Relaxed structures: Pbcn CaNb2O6(100) on I41/amd TiO2(101)

2 cells of CaNb2O6(100) on 3 of TiO2(101), with [01-1] along [1-3-1]; the film is strained by −1.0% and −1.6% in the plane and +1.3% along its normal. The learned potential PET-MAD placed the film on the substrate, for up to three pairs of terminations. DFT then relaxed up to 6 Å on each side of the interface, with the rest of the substrate held and the rest of the film rigid, and the same atoms of each slab alone.

The interface (12 Ca, 24 Nb, 144 O and 36 Ti atoms), relaxed in r2SCAN+rVV10:
216
Lattice="-5.678 -5.1208 0 5.678 -5.1208 0 0 0 57.6" pbc="T T F"
O -0.004 -9.292 6.936
O -1.897 -4.171 6.936
O 1.888 -4.171 6.936
O -1.895 -7.179 7.569
O 1.89 -7.179 7.569
O -0.002 -2.058 7.569
Ti -0.004 -7.681 7.791
Ti -1.896 -2.56 7.791
Ti 1.889 -2.56 7.791
O -3.788 -5.726 8.341
O -0.003 -5.726 8.341
O 3.782 -5.726 8.341
Ti -1.901 -5.349 8.359
Ti 1.884 -5.349 8.359
Ti -0.009 -0.228 8.359
O -0.002 -8.616 9.3
O -1.895 -3.495 9.3
O 1.891 -3.495 9.3
O -1.894 -5.74 10.398
O 1.891 -5.74 10.398
O -0.001 -0.619 10.398
Ti 0.004 -9.104 11.195
Ti -1.888 -3.983 11.195
Ti 1.897 -3.983 11.195
O -3.785 -3.581 11.321
O 0 -3.581 11.321
O 3.785 -3.581 11.321
O 0 -7.223 11.876
O -1.893 -2.102 11.876
O 1.893 -2.102 11.876
Ti -1.893 -6.856 12.022
Ti 1.893 -6.856 12.022
Ti 0 -1.735 12.022
O 0 -10.133 12.756
O -1.893 -5.012 12.756
O 1.893 -5.012 12.756
O -1.893 -7.189 13.927
O 1.893 -7.189 13.927
O 0 -2.068 13.927
Ti -1.893 -5.345 14.66
Ti 1.893 -5.345 14.66
Ti 0 -0.224 14.66
O -3.785 -4.978 14.806
O 0 -4.978 14.806
O 3.785 -4.978 14.806
O 0 -8.622 15.394
O -1.893 -3.501 15.394
O 1.893 -3.501 15.394
Ti -1.893 -8.255 15.54
Ti 1.893 -8.255 15.54
Ti 0 -3.134 15.54
O -1.893 -6.411 16.273
O 1.893 -6.411 16.273
O 0 -1.291 16.273
O -3.785 -3.467 17.444
O 0 -3.467 17.444
O 3.785 -3.467 17.444
Ti -1.893 -6.744 18.178
Ti 1.893 -6.744 18.178
Ti 0 -1.623 18.178
O -3.785 -6.377 18.323
O 0 -6.377 18.323
O 3.785 -6.377 18.323
O 0 -10.021 18.911
O -1.893 -4.9 18.911
O 1.893 -4.9 18.911
Ti -3.785 -4.533 19.057
Ti 0 -4.533 19.057
Ti 3.785 -4.533 19.057
O -1.893 -7.81 19.79
O 1.893 -7.81 19.79
O 0 -2.69 19.79
O -3.785 -4.866 20.961
O 0 -4.866 20.961
O 3.785 -4.866 20.961
Ti -1.893 -8.143 21.695
Ti 1.893 -8.143 21.695
Ti 0 -3.022 21.695
O 0.001 -7.793 21.841
O -1.893 -2.673 21.842
O 1.893 -2.669 21.822
O -1.89 -6.304 22.397
O 1.893 -6.311 22.434
O -0.002 -1.183 22.394
Ti -3.785 -5.925 22.492
Ti 0.001 -5.904 22.53
Ti 3.786 -5.904 22.528
O -3.785 -4.134 23.32
O 0.018 -4.142 23.331
O 3.77 -4.141 23.332
O -3.789 -6.385 24.379
O -0.04 -6.379 24.458
O 3.83 -6.376 24.453
Ti -0.006 -4.487 25.317
Ti 3.795 -4.484 25.319
Ti -3.782 -4.443 25.252
O -0.005 -9.24 25.394
O -1.882 -4.111 25.382
O 1.892 -4.109 25.396
Ti 1.892 -2.162 25.902
Ti -0.021 -7.274 26.01
Ti -1.869 -2.151 25.998
O -1.899 -7.782 26.123
O 0.008 -2.657 26.122
O 1.895 -7.809 26.15
O -3.765 -5.646 26.698
O 0.105 -5.643 26.797
O 3.671 -5.643 26.797
Ca 1.859 -5.198 28.59
Ca -3.92 -5.044 28.858
O -0.093 -9.309 29.546
O 0.076 -4.321 29.59
O 1.081 -6.915 29.669
O 0.997 -1.75 29.727
O -2.032 -6.212 29.784
O 3.67 -6.212 29.78
O -2.622 -3.666 29.835
O 2.906 -3.743 29.839
Nb -1.177 -4.794 30.741
Nb 4.436 -4.774 30.763
Nb 2.285 -2.257 30.849
Nb 2.326 -7.346 30.872
O -1.569 -8.245 31.98
O -3.091 -5.699 32.011
O 2.606 -5.692 32.019
O -1.535 -3.142 31.991
O 1.269 -8.266 32.221
O -0.235 -5.7 32.201
O 1.261 -3.134 32.245
O -0.251 -0.556 32.196
Nb -0.584 -7.346 33.39
Nb -4.09 -4.795 33.387
Nb 1.577 -4.787 33.398
Nb -0.579 -2.216 33.389
O 0.122 -8.823 34.399
O 0.881 -6.262 34.404
O 0.122 -3.702 34.399
O 0.881 -1.141 34.404
O -2.862 -4.231 34.549
O 2.816 -4.231 34.549
O -1.823 -6.805 34.557
O -1.823 -1.685 34.557
Ca 2.039 -7.619 35.903
Ca -1.066 -5.04 35.899
Ca 4.612 -5.04 35.899
Ca 2.039 -2.499 35.903
O -1.838 -8.431 37.251
O -2.881 -5.859 37.25
O 2.797 -5.859 37.25
O -1.838 -3.31 37.251
O 0.857 -8.954 37.406
O 0.09 -6.393 37.403
O 0.857 -3.833 37.406
O 0.09 -1.272 37.403
Nb -0.609 -7.865 38.412
Nb -4.12 -5.311 38.407
Nb 1.558 -5.311 38.407
Nb -0.609 -2.744 38.412
O -0.298 -9.54 39.579
O 1.217 -6.977 39.587
O -0.298 -4.419 39.579
O 1.217 -1.856 39.587
O -1.621 -6.975 39.807
O -3.137 -4.419 39.815
O 2.541 -4.419 39.815
O -1.621 -1.854 39.807
Nb 2.23 -7.865 40.982
Nb -1.28 -5.313 40.987
Nb 4.398 -5.313 40.987
Nb 2.23 -2.744 40.982
O -2.747 -6.396 41.994
O 2.931 -6.396 41.994
O -1.981 -3.834 41.986
O 3.697 -3.834 41.986
O 1 -8.428 42.144
O -0.041 -5.855 42.148
O 1 -3.307 42.144
O -0.041 -0.734 42.148
Ca -0.799 -7.618 43.491
Ca -3.901 -5.041 43.495
Ca 1.777 -5.041 43.495
Ca -0.799 -2.497 43.491
O -0.021 -9.353 44.845
O 1.015 -6.803 44.842
O -0.021 -4.232 44.845
O 1.015 -1.682 44.842
O -1.959 -6.261 44.991
O 3.719 -6.261 44.991
O -2.717 -3.703 44.996
O 2.961 -3.703 44.996
Nb 2.254 -7.351 45.995
Nb -1.262 -4.786 46.003
Nb 4.416 -4.786 46.003
Nb 2.254 -2.231 45.995
O -1.599 -8.245 47.208
O -3.105 -5.693 47.153
O 2.573 -5.693 47.153
O -1.599 -3.124 47.208
O 1.231 -8.249 47.373
O -0.303 -5.677 47.432
O 1.231 -3.128 47.373
O -0.303 -0.557 47.432
Nb -4.142 -4.795 48.518
Nb 1.536 -4.795 48.518
Nb -0.623 -7.356 48.643
Nb -0.623 -2.235 48.643
O 0.892 -6.278 49.532
O 0.892 -1.157 49.532
O 0.198 -8.763 49.637
O 0.198 -3.642 49.637
O -2.882 -4.315 49.681
O 2.796 -4.315 49.681
O -1.823 -6.853 49.852
O -1.823 -1.732 49.852
Ca 2.026 -7.685 50.662
Ca 2.026 -2.564 50.662

The strained slab of Pbcn CaNb2O6(100) alone (12 Ca, 24 Nb and 72 O atoms), relaxed in r2SCAN+rVV10:
108
Lattice="-5.678 -5.1208 0 5.678 -5.1208 0 0 0 35.84" pbc="T T F"
Ca -3.86 -5.12 6.977
Ca 1.818 -5.12 6.977
O -0.004 -9.392 7.77
O -0.004 -4.271 7.77
O 1.044 -6.868 7.943
O 1.044 -1.747 7.943
O -2.031 -6.191 7.979
O 3.647 -6.191 7.979
O -2.712 -3.704 8.072
O 2.966 -3.704 8.072
Nb -1.205 -4.781 8.975
Nb 4.473 -4.781 8.975
Nb 2.311 -7.351 9.102
Nb 2.311 -2.23 9.102
O -1.536 -8.241 10.194
O -3.067 -5.689 10.243
O 2.611 -5.689 10.243
O -1.536 -3.12 10.194
O -0.24 -5.681 10.415
O -0.24 -0.56 10.415
O 1.272 -8.257 10.46
O 1.272 -3.136 10.46
Nb -0.577 -7.337 11.618
Nb -4.092 -4.787 11.619
Nb 1.586 -4.787 11.619
Nb -0.577 -2.216 11.618
O 0.125 -8.819 12.622
O 0.883 -6.258 12.628
O 0.125 -3.698 12.622
O 0.883 -1.137 12.628
O -1.821 -6.802 12.78
O -2.86 -4.227 12.773
O 2.818 -4.227 12.773
O -1.821 -1.681 12.78
Ca 2.041 -7.615 14.126
Ca -1.064 -5.036 14.123
Ca 4.614 -5.036 14.123
Ca 2.041 -2.495 14.126
O -1.836 -8.427 15.474
O -2.879 -5.855 15.473
O 2.799 -5.855 15.473
O -1.836 -3.306 15.474
O 0.859 -8.95 15.629
O 0.092 -6.389 15.626
O 0.859 -3.829 15.629
O 0.092 -1.268 15.626
Nb -0.606 -7.861 16.635
Nb -4.117 -5.307 16.631
Nb 1.561 -5.307 16.631
Nb -0.606 -2.74 16.635
O -0.296 -9.536 17.802
O 1.22 -6.973 17.811
O -0.296 -4.415 17.802
O 1.22 -1.852 17.811
O -1.619 -6.971 18.03
O -3.134 -4.415 18.039
O 2.543 -4.415 18.039
O -1.619 -1.85 18.03
Nb 2.232 -7.861 19.206
Nb -1.278 -5.309 19.21
Nb 4.4 -5.31 19.21
Nb 2.232 -2.74 19.206
O -2.744 -6.392 20.217
O 2.933 -6.392 20.217
O -1.979 -3.83 20.21
O 3.699 -3.83 20.21
O 1.002 -8.424 20.367
O -0.039 -5.851 20.371
O 1.002 -3.304 20.367
O -0.039 -0.73 20.371
Ca -0.797 -7.614 21.715
Ca -3.899 -5.037 21.718
Ca 1.779 -5.037 21.718
Ca -0.797 -2.493 21.715
O -0.019 -9.349 23.068
O 1.017 -6.799 23.065
O -0.019 -4.229 23.068
O 1.017 -1.678 23.065
O -1.957 -6.257 23.214
O 3.721 -6.257 23.214
O -2.715 -3.7 23.219
O 2.963 -3.7 23.219
Nb 2.257 -7.348 24.218
Nb -1.26 -4.782 24.226
Nb 4.418 -4.782 24.226
Nb 2.257 -2.227 24.218
O -1.596 -8.241 25.431
O -3.103 -5.689 25.376
O 2.575 -5.689 25.376
O -1.596 -3.12 25.431
O 1.233 -8.245 25.597
O 1.233 -3.124 25.597
O -0.3 -5.673 25.655
O -0.3 -0.553 25.655
Nb -4.14 -4.791 26.741
Nb 1.538 -4.791 26.741
Nb -0.621 -7.352 26.867
Nb -0.621 -2.231 26.867
O 0.894 -6.274 27.756
O 0.894 -1.153 27.756
O 0.2 -8.759 27.861
O -2.88 -4.311 27.905
O 2.798 -4.311 27.905
O 0.2 -3.638 27.861
O -1.821 -6.849 28.075
O -1.821 -1.729 28.075
Ca 2.028 -7.681 28.886
Ca 2.028 -2.56 28.886
